Relaxed surfaces of TiSn3O8 (Cmmm)

Miller indices refer to the conventional cell with roughly a = 6.7 Å, b = 6.7 Å, c = 6.3 Å. A slab's termination, or an adsorbate's site, needn't be the most stable one. Unless it was free, the lattice is the bulk crystal's, which may come from another functional.

A (010) slab (32 O, 12 Sn and 4 Ti atoms), relaxed in r2SCAN:
48
Lattice="6.2961 0 0 0 6.6638 0 0 0 27.2632" pbc="T T F"
O 1.495 0 7.282
O 4.801 0 7.282
Ti 0 0 8.267
O 0 2.057 8.439
O 3.148 2.089 8.438
O 0 4.607 8.439
O 3.148 4.575 8.438
Sn 3.148 0 8.464
Sn 1.553 3.332 8.777
Sn 4.743 3.332 8.777
O 1.566 0 9.823
O 4.73 0 9.823
O 1.54 3.332 10.757
O 4.756 3.332 10.757
Sn 1.55 0 11.827
Sn 4.746 0 11.827
O 0 1.365 11.934
O 0 5.299 11.934
O 3.148 1.303 12.005
O 3.148 5.361 12.005
Ti 0 3.332 12.12
Sn 3.148 3.332 12.077
O 1.485 3.332 13.313
O 4.811 3.332 13.313
O 1.485 0 13.95
O 4.811 0 13.95
Ti 0 0 15.143
Sn 3.148 0 15.186
O 0 1.967 15.329
O 3.148 2.029 15.258
O 3.148 4.635 15.258
O 0 4.697 15.329
Sn 1.55 3.332 15.436
Sn 4.746 3.332 15.436
O 1.54 0 16.506
O 4.756 0 16.506
O 1.566 3.332 17.44
O 4.73 3.332 17.44
Sn 1.553 0 18.486
Sn 4.743 0 18.486
O 3.148 1.243 18.826
O 0 1.275 18.824
Sn 3.148 3.332 18.8
O 0 5.389 18.824
O 3.148 5.421 18.826
Ti 0 3.332 18.996
O 1.495 3.332 19.981
O 4.801 3.332 19.981

A (100) slab (32 O, 12 Sn and 4 Ti atoms), relaxed in r2SCAN:
48
Lattice="6.2961 0 0 0 6.677 0 0 0 27.4004" pbc="T T F"
O 3.148 0 7.245
O 0 0 7.26
Sn 1.573 0 8.425
Sn 4.723 0 8.425
O 1.513 2.121 8.598
O 4.783 2.121 8.598
O 1.513 4.557 8.598
O 4.783 4.557 8.598
Sn 3.148 3.339 8.847
Ti 0 3.339 8.932
O 3.148 0 9.871
O 0 0 9.97
O 0 3.339 10.729
O 3.148 3.339 10.843
Ti 0 0 11.818
Sn 3.148 0 11.881
O 1.508 1.287 11.984
O 4.788 1.287 11.984
O 1.508 5.39 11.984
O 4.788 5.39 11.984
Sn 1.559 3.339 12.182
Sn 4.737 3.339 12.182
O 0 3.339 13.442
O 3.148 3.339 13.452
O 3.148 0 13.948
O 0 0 13.958
Sn 1.559 0 15.219
Sn 4.737 0 15.219
O 1.508 2.051 15.416
O 4.788 2.051 15.416
O 1.508 4.626 15.416
O 4.788 4.626 15.416
Sn 3.148 3.339 15.52
Ti 0 3.339 15.583
O 3.148 0 16.557
O 0 0 16.671
O 0 3.339 17.43
O 3.148 3.339 17.53
Ti 0 0 18.468
Sn 3.148 0 18.553
O 1.513 1.218 18.802
O 4.783 1.218 18.802
O 1.513 5.459 18.802
O 4.783 5.459 18.802
Sn 1.573 3.339 18.976
Sn 4.723 3.339 18.976
O 0 3.339 20.14
O 3.148 3.339 20.155

A (110) slab (24 O, 9 Sn and 3 Ti atoms), relaxed in r2SCAN with the first 15 atoms held:
36
Lattice="4.7167 0 0 0 6.2961 0 0 0 28.3488" pbc="T T F"
O 3.309 0 11.565
O 0.892 1.509 12.067
O 0.892 4.787 12.067
Ti 4.707 0 12.967
Sn 4.707 3.148 12.967
O 3.806 1.509 13.866
O 3.806 4.787 13.866
O 1.389 0 14.368
O 1.43 3.148 14.408
Sn 2.344 1.547 15.325
Sn 2.344 4.749 15.325
O 3.259 3.148 16.241
O 3.3 0 16.282
O 0.883 1.509 16.783
O 0.883 4.787 16.783
O 0.625 1.5 7.295
O 0.625 4.796 7.295
Ti 0.174 0 8.219
Sn 4.701 3.148 8.292
O 3.64 1.544 9.059
O 3.64 4.752 9.059
O 1.351 0 9.666
O 1.355 3.148 9.76
Sn 2.355 1.557 10.613
Sn 2.355 4.739 10.613
O 3.269 3.148 11.536
Ti 4.714 0 17.684
Sn 4.692 3.148 17.683
O 3.761 1.507 18.56
O 3.761 4.789 18.56
O 1.271 0 19.158
O 1.301 3.148 19.208
Sn 2.402 1.563 20.062
Sn 2.402 4.733 20.062
O 3.037 3.148 21.083
O 2.933 0 21.161
